Relaxed point defects in Hf2TeS3 (R-3m)

Each is one defect in a periodic cell, named by the atoms that it adds and removes. Nearby atoms may have rearranged, and its site needn't be the most stable one. Unless it was free, the lattice is the bulk crystal's, which may come from another functional.

One S vacancy (Hf16S23Te8, charge +2), loosely relaxed in r2SCAN+rVV10:
47
Lattice="0 8.7717 5.9291 7.5965 -4.3858 5.9291 7.5965 4.3858 -5.9291" pbc="T T T"
Hf 3.799 2.193 -2.947
Hf 7.86 8.622 -2.735
Te 7.594 4.407 -1.85
S 5.892 7.775 -1.457
S 7.609 10.747 -1.456
S 2.019 1.19 -1.41
S 5.548 1.183 -1.407
S 9.611 1.181 -1.414
S 3.776 4.234 -1.41
S 11.449 4.181 -1.387
S 9.47 7.69 -1.264
Hf 13.275 2.98 -0.192
Hf 3.796 0.022 -0.007
Hf 5.675 3.281 -0.007
Hf 9.476 3.276 -0.007
Hf 5.708 9.864 0.016
Hf 7.542 6.548 0.067
Hf 9.497 9.93 0.068
S 7.582 2.381 1.42
S 5.782 5.418 1.427
S 9.335 5.408 1.415
Te 11.444 2.232 1.817
Te 3.748 2.219 1.861
Te 7.551 8.795 1.878
Hf 7.551 4.444 2.914
Hf 11.323 10.975 2.914
Te 11.428 6.561 4.029
Te 7.528 0.04 4.122
Te 3.783 6.574 4.079
S 9.475 3.457 4.407
S 13.141 9.804 4.407
S 5.903 3.344 4.543
S 7.58 6.436 4.515
Hf 7.859 2.362 5.738
Hf 9.47 -1.086 5.915
Hf 5.7 5.503 5.923
Hf 9.509 5.571 5.928
Hf 11.326 8.718 5.927
S 3.782 4.563 7.345
S 11.372 4.574 7.331
S 5.529 7.594 7.348
S 13.121 7.602 7.332
S 7.511 -1.923 7.365
S 9.222 1.035 7.365
S 1.998 7.633 7.357
S 9.596 7.618 7.363
Te 7.585 4.318 7.745

One Te vacancy (Hf16S24Te7, charge +2), loosely relaxed in r2SCAN+rVV10:
47
Lattice="0 8.7717 5.9291 7.5965 -4.3858 5.9291 7.5965 4.3858 -5.9291" pbc="T T T"
S 2.026 1.168 -1.448
S 5.556 1.21 -1.389
S 9.644 1.204 -1.386
S 13.163 1.168 -1.443
S 3.822 4.201 -1.365
S 11.373 4.2 -1.385
S 5.87 7.746 -1.358
S 9.323 7.743 -1.379
S 7.595 10.813 -1.443
Hf 9.7 3.169 0.15
Hf 5.475 3.143 0.176
Hf 7.61 6.829 0.182
S 7.604 2.378 1.29
S 5.885 5.368 1.262
S 9.342 5.377 1.292
Te 3.682 2.122 1.926
Te 11.464 2.147 1.903
Te 7.595 8.894 1.914
Hf 7.605 4.375 2.955
Te 7.617 0.009 4.015
Te 3.819 6.569 4.003
Te 11.394 6.559 4.008
S 5.849 3.372 4.465
S 9.356 3.37 4.481
S 7.601 6.402 4.465
Hf 5.763 -1.096 5.887
Hf 9.433 -1.108 5.889
Hf 7.598 2.2 5.919
Hf 5.704 5.478 5.901
Hf 9.489 5.474 5.917
Hf 13.263 5.546 5.891
Hf 1.934 5.553 5.889
Hf 3.757 8.709 5.887
Hf 11.425 8.703 5.889
S 5.841 1.001 7.31
S 9.336 0.994 7.323
S 3.793 4.565 7.311
S 11.402 4.573 7.328
S 5.539 7.59 7.31
S 9.647 7.597 7.313
S 7.591 -2.061 7.36
S 2.017 7.613 7.357
S 13.176 7.616 7.365
Te 7.579 4.393 7.759
Hf 7.588 0.009 8.891
Hf 3.823 6.563 8.885
Hf 11.378 6.578 8.889

One Hf vacancy (Hf15S24Te8, charge -4), relaxed in r2SCAN+rVV10:
47
Lattice="0 8.7717 5.9291 7.5965 -4.3858 5.9291 7.5965 4.3858 -5.9291" pbc="T T T"
Hf 3.802 2.129 -2.852
Te 7.622 4.397 -1.834
S 5.619 1.287 -1.509
S 9.646 1.174 -1.39
S 13.141 1.162 -1.39
S 3.797 4.245 -1.416
S 11.396 4.214 -1.41
S 5.847 7.766 -1.419
S 9.331 7.751 -1.403
S 7.582 10.785 -1.43
Hf 1.969 3.172 -0.012
Hf 5.631 3.176 -0.009
Hf 9.483 3.28 -0.026
Hf 7.595 6.573 -0.002
Hf 5.707 9.873 0.026
S 7.607 2.367 1.423
S 5.858 5.397 1.399
S 9.345 5.385 1.418
S 9.572 11.861 1.503
Te 3.795 2.198 1.817
Te 11.386 2.214 1.841
Te 7.568 8.748 1.83
Hf 0.053 4.377 2.961
Hf 7.541 4.388 2.964
Te 7.605 0.018 4.084
Te 11.401 6.548 4.084
Te 3.796 6.559 4.114
S 9.598 -3.12 4.431
S 5.861 3.368 4.525
S 9.347 3.387 4.517
S 7.602 6.409 4.514
Hf 5.715 -1.107 5.883
Hf 7.596 2.189 5.927
Hf 1.956 5.587 5.931
Hf 5.628 5.589 5.937
Hf 11.394 8.766 5.929
Hf 9.47 5.484 5.969
S 7.591 -2.03 7.337
S 5.845 0.989 7.335
S 9.332 1.005 7.327
S 3.796 4.517 7.334
S 11.39 4.548 7.329
S 9.644 7.598 7.314
S 13.145 7.591 7.318
S 5.594 7.495 7.422
Te 7.586 4.358 7.771
Hf 3.792 6.632 8.774

One Hf vacancy (Hf15S24Te8, charge -3, atomic moments summing to 0.6 μB), loosely relaxed in r2SCAN+rVV10:
47
Lattice="0 8.7717 5.9291 7.5965 -4.3858 5.9291 7.5965 4.3858 -5.9291" pbc="T T T"
Hf 3.803 2.127 -2.856
Te 7.628 4.41 -1.847
S 2.015 1.237 -1.453
S 5.614 1.271 -1.498
S 9.647 1.179 -1.398
S 13.142 1.168 -1.393
S 3.795 4.236 -1.414
S 11.399 4.219 -1.403
S 5.846 7.762 -1.423
S 9.341 7.754 -1.401
S 7.585 10.786 -1.421
Hf 1.936 3.187 -0.034
Hf 5.669 3.186 -0.049
Hf 9.488 3.28 -0.02
Hf 7.594 6.575 -0.004
Hf 5.7 9.869 0.016
S 7.607 2.362 1.418
S 5.85 5.393 1.395
S 9.343 5.389 1.416
S 9.577 11.876 1.493
Te 3.787 2.194 1.819
Te 7.563 8.738 1.842
Te 11.382 2.206 1.851
Hf 0.049 4.379 2.968
Hf 7.545 4.385 2.957
Te 7.589 0.014 4.066
Te 3.804 6.573 4.101
Te 11.405 6.556 4.074
S 5.848 3.361 4.52
S 9.342 3.385 4.515
S 7.597 6.404 4.517
Hf 5.705 -1.114 5.901
Hf 7.595 2.188 5.926
Hf 11.393 8.768 5.926
Hf 9.488 5.491 5.954
Hf 1.928 5.575 5.973
Hf 5.652 5.575 5.958
S 7.594 -2.029 7.34
S 5.849 0.993 7.339
S 9.343 1.014 7.332
S 3.799 4.523 7.342
S 11.389 4.543 7.33
S 9.646 7.596 7.318
S 13.138 7.585 7.322
S 5.578 7.523 7.378
Te 7.601 4.362 7.785
Hf 3.79 6.635 8.781

One interstitial Hf atom (Hf17S24Te8, charge +4), loosely relaxed in r2SCAN+rVV10:
49
Lattice="0 8.7717 5.9291 7.5965 -4.3858 5.9291 7.5965 4.3858 -5.9291" pbc="T T T"
Hf 3.805 2.19 -2.952
Hf 11.387 2.294 -2.863
Te 7.62 4.388 -1.813
S 7.609 10.755 -1.451
S 2.034 1.171 -1.402
S 5.573 1.167 -1.39
S 9.651 1.205 -1.421
S 13.123 1.209 -1.428
S 3.802 4.231 -1.402
S 5.884 7.767 -1.45
S 11.386 4.34 -1.329
S 9.472 7.687 -1.31
Hf 3.798 0.029 -0.022
Hf 5.673 3.272 -0.023
Hf 5.703 9.865 0.049
Hf 11.391 -0.012 0.069
Hf 9.422 3.191 0.052
Hf 13.36 3.191 0.057
Hf 7.452 6.551 0.056
Hf 11.408 6.577 0.113
Hf 9.446 10.005 0.056
S 9.457 5.471 1.367
S 7.587 2.377 1.486
S 5.835 5.392 1.479
Te 3.784 2.202 1.837
Te 11.381 2.219 1.89
Te 7.595 8.771 1.884
Hf 0.158 4.294 3.086
Hf 7.511 4.346 3.061
Te 7.593 0.002 4.108
Te 3.809 6.562 4.115
Te 11.398 6.58 4.143
S 9.313 3.383 4.504
S 7.579 6.39 4.509
S 5.733 3.321 4.601
Hf 9.501 -1.1 5.895
Hf 7.715 2.183 5.987
Hf 9.504 5.495 6
Hf 5.744 5.597 5.982
S 5.695 1.096 7.265
S 3.786 4.426 7.295
S 7.604 -2.02 7.401
S 9.35 1.003 7.402
S 11.394 4.54 7.361
S 2.044 7.599 7.408
S 5.532 7.592 7.416
S 9.621 7.606 7.368
S 13.161 7.6 7.361
Te 7.565 4.38 7.818

One interstitial Hf atom (Hf17S24Te8, charge +3, atomic moments summing to 0.6 μB), relaxed in r2SCAN+rVV10:
49
Lattice="0 8.7717 5.9291 7.5965 -4.3858 5.9291 7.5965 4.3858 -5.9291" pbc="T T T"
Hf 3.798 2.192 -2.936
Hf 11.39 2.211 -2.918
Hf 7.6 8.77 -2.925
Te 7.625 4.383 -1.827
S 2.03 1.171 -1.395
S 5.565 1.17 -1.385
S 9.656 1.195 -1.412
S 13.134 1.193 -1.392
S 3.796 4.23 -1.392
S 5.85 7.78 -1.407
S 7.587 10.783 -1.402
S 11.383 4.334 -1.339
S 9.459 7.689 -1.333
Hf 3.783 0.016 -0.011
Hf 9.433 3.194 0.036
Hf 13.33 3.214 0.047
Hf 5.67 3.282 -0.014
Hf 7.494 6.567 0.014
Hf 11.383 6.584 0.037
Hf 9.461 9.945 0.016
Hf 11.41 -0.015 0.079
Hf 5.708 9.872 0.076
S 9.463 5.462 1.39
S 7.599 2.384 1.484
S 5.858 5.392 1.46
Te 3.796 2.19 1.845
Te 11.374 2.222 1.892
Te 7.609 8.762 1.879
Hf 7.573 4.377 3.015
Te 7.589 0.011 4.114
Te 3.82 6.556 4.103
Te 11.396 6.58 4.155
S 9.33 3.385 4.531
S 7.589 6.389 4.516
S 5.74 3.321 4.595
Hf 9.483 -1.099 5.922
Hf 7.699 2.201 5.984
Hf 9.52 5.49 6.01
Hf 5.751 5.585 5.972
S 5.725 1.088 7.312
S 3.806 4.425 7.325
S 7.602 -2.008 7.398
S 9.341 0.994 7.403
S 11.395 4.539 7.384
S 2.054 7.58 7.383
S 5.535 7.581 7.414
S 9.625 7.604 7.379
S 13.165 7.603 7.39
Te 7.564 4.387 7.823

S in place of one Hf atom (Hf15S25Te8, charge -4), loosely relaxed in r2SCAN+rVV10:
48
Lattice="0 8.7717 5.9291 7.5965 -4.3858 5.9291 7.5965 4.3858 -5.9291" pbc="T T T"
Hf 7.59 8.805 -2.923
Te 7.626 4.346 -1.851
S 5.483 1.19 -1.445
S 9.719 1.187 -1.449
S 3.818 4.204 -1.36
S 11.364 4.204 -1.357
S 5.847 7.831 -1.427
S 9.345 7.824 -1.429
S 2.03 1.222 -1.343
S 13.166 1.233 -1.333
S 7.604 10.831 -1.349
Hf 11.365 0.007 0.018
Hf 9.511 9.835 0.024
Hf 5.688 9.852 0.028
Hf 1.938 3.357 0.056
Hf 13.242 3.367 0.058
Hf 7.602 6.497 0.084
Hf 5.819 3.317 0.15
Hf 9.368 3.306 0.157
S 7.573 1.557 0.772
S 5.596 5.625 1.071
S 9.554 5.602 1.144
Te 3.837 2.209 1.903
Te 11.331 2.215 1.914
Te 7.589 8.798 1.878
S 7.598 3.223 1.98
Hf 3.824 -2.162 2.984
Hf 11.377 -2.158 2.995
Te 7.606 0.05 4.133
Te 3.843 6.58 4.098
Te 11.389 6.591 4.107
S 7.6 6.507 4.672
S 5.715 3.316 4.784
S 9.5 3.306 4.818
Hf 7.59 2.322 5.936
Hf 5.791 5.454 5.894
Hf 9.404 5.456 5.892
Hf 3.815 8.765 5.934
S 2.055 7.617 7.345
S 13.14 7.618 7.349
S 7.593 -1.987 7.362
S 5.844 1.034 7.408
S 9.345 1.024 7.408
S 3.792 4.604 7.392
S 11.406 4.609 7.391
S 5.537 7.62 7.374
S 9.66 7.617 7.377
Te 7.584 4.442 7.89

Hf in place of one S atom (Hf17S23Te8, charge +2), loosely relaxed in r2SCAN+rVV10:
48
Lattice="0 8.7717 5.9291 7.5965 -4.3858 5.9291 7.5965 4.3858 -5.9291" pbc="T T T"
Hf 3.839 2.173 -2.901
Hf 7.766 8.668 -2.66
Te 7.673 4.401 -1.835
S 9.499 7.672 -1.47
S 2.019 1.191 -1.407
S 5.556 1.177 -1.372
S 9.645 1.178 -1.376
S 3.774 4.235 -1.404
S 5.861 7.753 -1.356
S 7.61 10.779 -1.359
S 11.455 4.392 -1.192
Hf 13.316 2.992 -0.135
Hf 9.483 3.211 -0.012
Hf 5.693 3.349 -0.008
Hf 11.102 6.752 0.02
Hf 7.675 6.589 0.058
Hf 5.779 9.821 0.072
Hf 9.526 9.796 0.056
S 5.816 5.43 1.386
S 7.615 2.448 1.481
S 9.505 5.445 1.477
Te 3.798 2.186 1.826
Te 11.462 2.243 1.853
Te 7.626 8.752 1.932
Hf 7.652 4.557 2.814
Hf 11.274 10.841 2.816
Te 7.533 0.039 4.127
Te 3.825 6.506 4.091
Te 11.48 6.536 4.121
S 9.431 3.447 4.441
S 13.127 9.848 4.436
S 7.6 6.408 4.556
S 5.724 3.229 4.748
Hf 7.872 2.318 5.797
Hf 9.475 -1.088 5.946
Hf 5.757 5.534 5.922
Hf 3.744 8.744 5.918
Hf 9.562 5.514 6.004
Hf 11.403 8.705 6.003
S 1.998 7.598 7.313
S 7.527 -1.924 7.386
S 9.229 1.015 7.389
S 3.832 4.403 7.408
S 11.401 4.543 7.389
S 5.488 7.534 7.411
S 9.624 7.604 7.369
S 13.164 7.594 7.384
Te 7.588 4.293 7.781

Hf in place of one S atom (Hf17S23Te8, charge +4), loosely relaxed in r2SCAN+rVV10:
48
Lattice="0 8.7717 5.9291 7.5965 -4.3858 5.9291 7.5965 4.3858 -5.9291" pbc="T T T"
Te 7.622 4.395 -1.822
S 2.035 1.187 -1.478
S 9.688 1.219 -1.451
S 3.788 4.22 -1.476
S 6.03 7.733 -1.503
S 7.716 10.648 -1.5
S 5.56 1.174 -1.431
S 13.163 1.289 -1.437
S 11.351 4.418 -1.242
S 9.646 7.586 -1.099
Hf 3.772 0.052 -0.054
Hf 5.637 3.277 -0.053
Hf 13.301 3.253 0.022
Hf 5.781 9.823 -0.044
Hf 9.415 3.174 0.06
Hf 7.465 6.494 0.116
Hf 9.506 10.017 0.121
Hf 11.422 6.563 0.459
S 7.531 2.338 1.444
S 5.777 5.367 1.472
S 9.36 5.377 1.482
Te 3.745 2.221 1.829
Te 11.403 2.195 1.882
Te 7.591 8.773 1.879
Hf 3.816 -1.99 3.066
Hf 7.434 4.273 3.063
Hf 0.484 4.109 3.158
Te 11.494 6.523 3.976
Te 7.538 0.034 4.096
Te 3.804 6.551 4.106
S 9.268 3.309 4.492
S 7.585 6.35 4.48
S 5.651 3.308 4.691
Hf 9.489 -1.095 5.825
Hf 7.641 2.204 5.947
Hf 9.527 5.444 5.911
Hf 11.446 8.769 5.909
Hf 5.756 5.61 5.991
S 9.664 7.578 7.243
S 7.563 -1.976 7.347
S 9.297 1.016 7.346
S 11.429 4.526 7.267
S 13.191 7.578 7.267
S 3.823 4.556 7.411
S 2.036 7.663 7.4
S 5.539 7.66 7.372
Te 7.597 4.371 7.81
Hf 11.426 6.562 8.827

Hf in place of one S atom (Hf17S23Te8, charge +6), loosely relaxed in r2SCAN+rVV10:
48
Lattice="0 8.7717 5.9291 7.5965 -4.3858 5.9291 7.5965 4.3858 -5.9291" pbc="T T T"
Hf 8.289 7.302 -3.02
Te 7.581 4.605 -1.879
S 6.296 8.179 -1.719
S 5.55 1.299 -1.377
S 9.551 1.255 -1.408
S 11.451 4.23 -1.399
S 9.709 7.616 -1.044
S 7.65 11.321 -0.958
Hf 11.233 0.033 -0.004
Hf 9.515 3.339 0.002
Hf 5.564 3.425 -0.031
Hf 7.69 6.678 0.168
Hf 5.767 9.963 0.258
S 7.497 2.456 1.294
S 5.797 5.539 1.381
S 9.359 5.42 1.493
Te 3.543 2.336 1.817
Te 11.467 2.275 1.821
Te 7.631 8.853 1.971
Hf 11.393 -2.179 2.947
Hf 3.701 -2.122 2.898
Hf 7.494 4.451 2.854
Hf 14.236 6.074 3.082
Te 7.486 -0.008 3.937
Te 11.53 6.546 3.977
Te 3.728 6.56 3.996
S 2.038 9.817 4.317
S 11.241 -0.136 4.449
S 9.406 3.359 4.384
S 13.038 9.786 4.358
S 5.811 3.342 4.46
S 7.619 6.402 4.545
Hf 9.347 -1.303 5.608
Hf 7.675 2.268 5.562
Hf 5.674 -1.432 5.675
Hf 9.542 5.448 5.853
Hf 5.642 5.543 5.854
Hf 3.825 8.747 5.875
Hf 1.957 5.511 5.977
S 7.565 -2.641 6.825
S 9.563 7.514 7.249
S 11.42 4.534 7.284
S 5.549 7.61 7.281
S 2.053 7.691 7.342
S 3.811 4.61 7.371
S 13.077 7.7 7.367
S 8.366 0.668 7.52
Te 7.5 4.2 7.702

Hf in place of one S atom (Hf17S23Te8, charge +3, atomic moments summing to 0.6 μB), loosely relaxed in r2SCAN+rVV10:
48
Lattice="0 8.7717 5.9291 7.5965 -4.3858 5.9291 7.5965 4.3858 -5.9291" pbc="T T T"
Hf 3.832 2.175 -2.897
Hf 7.761 8.695 -2.694
Te 7.661 4.386 -1.838
S 2.022 1.185 -1.396
S 5.567 1.168 -1.379
S 9.644 1.181 -1.392
S 3.782 4.232 -1.388
S 9.46 7.678 -1.428
S 5.854 7.782 -1.386
S 7.588 10.79 -1.371
S 11.467 4.386 -1.18
Hf 13.329 2.977 -0.125
Hf 9.483 3.198 -0.012
Hf 5.687 3.309 -0.007
Hf 7.577 6.561 0.031
Hf 11.131 6.749 -0.012
Hf 9.517 9.859 0.034
Hf 5.761 9.843 0.091
S 5.815 5.41 1.414
S 9.479 5.462 1.445
S 7.623 2.432 1.486
Te 3.804 2.184 1.834
Te 11.463 2.239 1.856
Te 7.629 8.745 1.901
Hf 7.66 4.523 2.838
Hf 11.291 10.848 2.828
Te 7.538 0.037 4.139
Te 3.835 6.519 4.092
Te 11.472 6.535 4.112
S 9.445 3.449 4.434
S 13.128 9.842 4.432
S 7.593 6.399 4.54
S 5.742 3.219 4.764
Hf 7.9 2.313 5.812
Hf 9.479 -1.096 5.942
Hf 5.766 5.542 5.933
Hf 3.765 8.759 5.923
Hf 9.562 5.524 6.004
Hf 11.396 8.701 5.999
S 2.005 7.609 7.322
S 7.539 -1.93 7.399
S 9.259 1.012 7.397
S 3.816 4.41 7.389
S 11.397 4.543 7.39
S 5.501 7.537 7.419
S 9.622 7.605 7.376
S 13.159 7.603 7.392
Te 7.594 4.298 7.786

Hf in place of one S atom (Hf17S23Te8, charge +5, atomic moments summing to 0.5 μB), loosely relaxed in r2SCAN+rVV10:
48
Lattice="0 8.7717 5.9291 7.5965 -4.3858 5.9291 7.5965 4.3858 -5.9291" pbc="T T T"
Te 7.63 4.398 -1.822
S 2.045 1.185 -1.471
S 9.678 1.223 -1.457
S 13.159 1.213 -1.486
S 3.796 4.213 -1.468
S 6.02 7.74 -1.524
S 7.704 10.653 -1.523
S 5.573 1.167 -1.437
S 11.397 4.412 -1.17
S 9.632 7.595 -1.076
Hf 3.794 0.051 -0.06
Hf 5.651 3.261 -0.058
Hf 13.314 3.096 -0.012
Hf 5.774 9.826 -0.044
Hf 9.413 3.165 0.064
Hf 7.425 6.496 0.104
Hf 11.321 6.621 0.505
S 2.027 -1.089 1.479
S 7.536 2.338 1.462
S 5.755 5.364 1.479
S 9.322 5.374 1.492
Te 3.753 2.217 1.819
Te 11.409 2.173 1.878
Te 7.581 8.777 1.872
Hf 3.782 -1.984 3.038
Hf 7.413 4.299 3.036
Hf 0.488 4.105 3.164
Te 11.487 6.526 3.947
Te 7.5 0.057 4.145
Te 3.805 6.543 4.108
S 9.331 3.351 4.444
S 7.577 6.357 4.474
S 5.676 3.272 4.762
Hf 9.498 -1.099 5.827
Hf 7.778 2.273 5.915
Hf 9.537 5.479 5.902
Hf 11.423 8.742 5.901
Hf 5.762 5.615 5.995
Hf 1.886 5.668 6.037
S 11.424 4.531 7.254
S 9.652 7.587 7.254
S 13.185 7.58 7.255
S 7.581 -1.992 7.364
S 9.316 1.009 7.363
S 3.806 4.591 7.421
S 5.541 7.656 7.389
Te 7.621 4.379 7.807
Hf 11.431 6.558 8.827

Hf in place of one Te atom (Hf17S24Te7, charge +4), loosely relaxed in r2SCAN+rVV10:
48
Lattice="0 8.7717 5.9291 7.5965 -4.3858 5.9291 7.5965 4.3858 -5.9291" pbc="T T T"
Hf 7.633 4.361 -3.419
Hf 3.765 2.198 -2.896
Hf 7.579 8.796 -2.901
S 2.086 1.179 -1.386
S 5.638 1.25 -1.421
S 9.564 1.234 -1.433
S 13.118 1.198 -1.358
S 3.851 4.265 -1.372
S 11.314 4.258 -1.429
S 5.827 7.688 -1.373
S 9.337 7.651 -1.416
S 7.618 10.76 -1.389
Hf 3.938 0.047 -0.056
Hf 9.523 9.727 -0.055
Hf 11.248 0.071 -0.043
Hf 1.974 3.334 -0.031
Hf 9.462 3.309 0.045
Hf 13.164 3.378 -0.041
Hf 5.693 9.781 -0.035
Hf 5.693 3.309 0.091
Hf 7.575 6.587 0.093
S 7.597 2.36 1.41
S 5.847 5.397 1.424
S 9.349 5.4 1.411
S 13.276 -1.078 1.479
S 15.172 2.195 1.487
Te 3.838 2.188 1.867
Te 11.316 2.24 1.867
Te 7.612 8.744 1.87
Hf 7.627 4.372 3.04
Te 7.604 -0.048 4.127
Te 3.803 6.576 4.101
Te 11.441 6.601 4.123
S 5.85 3.352 4.546
S 7.618 6.411 4.544
S 9.379 3.356 4.574
Hf 5.717 5.469 5.943
Hf 7.601 2.205 5.97
Hf 9.492 5.472 5.976
S 9.33 0.937 7.404
S 5.846 0.965 7.397
S 3.784 4.579 7.381
S 11.449 4.61 7.404
S 5.526 7.592 7.379
S 9.68 7.612 7.394
S 1.942 7.655 7.373
Te 7.591 4.387 7.835
Hf 3.856 6.548 8.933

Hf in place of one Te atom (Hf17S24Te7, charge +6), loosely relaxed in r2SCAN+rVV10:
48
Lattice="0 8.7717 5.9291 7.5965 -4.3858 5.9291 7.5965 4.3858 -5.9291" pbc="T T T"
Hf 7.626 4.371 -3.717
Hf 3.733 2.188 -2.885
Hf 7.567 8.833 -2.885
S 2.071 1.185 -1.4
S 13.136 1.188 -1.374
S 5.641 1.289 -1.384
S 9.562 1.274 -1.405
S 11.276 4.237 -1.403
S 9.3 7.63 -1.384
S 7.605 10.769 -1.396
S 3.904 4.247 -1.34
S 5.87 7.654 -1.34
Hf 9.624 3.214 0.23
Hf 5.544 3.196 0.276
Hf 7.602 6.754 0.275
S 7.607 2.355 1.402
S 5.867 5.384 1.399
S 9.362 5.391 1.401
Te 3.704 2.132 1.95
Te 11.445 2.166 1.922
Te 7.603 8.875 1.945
Hf 7.616 4.374 3.061
Te 3.82 6.57 4.049
Te 7.616 -0.001 4.074
Te 11.41 6.57 4.073
S 5.839 3.36 4.545
S 9.384 3.357 4.574
S 7.61 6.417 4.553
Hf 5.621 -0.973 5.842
Hf 1.967 5.362 5.84
Hf 3.934 8.776 5.839
Hf 11.248 8.78 5.842
Hf 9.547 -1.014 5.871
Hf 13.246 5.393 5.873
Hf 7.606 2.228 5.97
Hf 5.721 5.467 5.957
Hf 9.48 5.46 5.975
S 7.576 -2.164 7.312
S 1.947 7.649 7.27
S 13.258 7.681 7.315
S 9.326 0.941 7.401
S 5.842 0.955 7.383
S 3.766 4.582 7.379
S 11.448 4.608 7.408
S 5.511 7.606 7.376
S 9.693 7.623 7.386
Te 7.579 4.397 7.845
Hf 3.888 6.526 8.962

Hf in place of one Te atom (Hf17S24Te7, charge +5, atomic moments summing to 0.5 μB), loosely relaxed in r2SCAN+rVV10:
48
Lattice="0 8.7717 5.9291 7.5965 -4.3858 5.9291 7.5965 4.3858 -5.9291" pbc="T T T"
Hf 7.626 4.369 -3.657
Hf 3.724 2.176 -2.882
Hf 7.576 8.847 -2.883
S 2.06 1.175 -1.383
S 13.145 1.183 -1.356
S 5.621 1.264 -1.392
S 9.584 1.25 -1.412
S 11.307 4.235 -1.414
S 5.857 7.69 -1.351
S 9.314 7.658 -1.395
S 7.61 10.787 -1.385
S 3.865 4.241 -1.349
Hf 5.56 3.213 0.219
Hf 9.601 3.231 0.171
Hf 7.596 6.738 0.22
S 7.603 2.362 1.386
S 5.862 5.389 1.379
S 9.354 5.395 1.385
Te 3.74 2.141 1.925
Te 11.398 2.187 1.908
Te 7.61 8.845 1.93
Hf 7.617 4.375 3.038
Te 7.611 -0.022 4.086
Te 3.817 6.57 4.067
Te 11.422 6.58 4.089
S 5.853 3.358 4.542
S 7.613 6.413 4.538
S 9.375 3.356 4.564
Hf 5.612 -0.985 5.866
Hf 9.54 -1.028 5.888
Hf 1.959 5.372 5.858
Hf 13.26 5.409 5.887
Hf 5.724 5.47 5.949
Hf 3.922 8.773 5.859
Hf 11.257 8.79 5.865
Hf 7.609 2.212 5.972
Hf 9.479 5.461 5.969
S 1.98 7.629 7.33
S 7.567 -2.135 7.364
S 9.337 0.949 7.403
S 5.839 0.967 7.387
S 3.779 4.574 7.371
S 11.441 4.601 7.4
S 5.527 7.601 7.372
S 9.679 7.615 7.385
S 13.231 7.672 7.364
Te 7.585 4.388 7.836
Hf 3.902 6.521 8.956
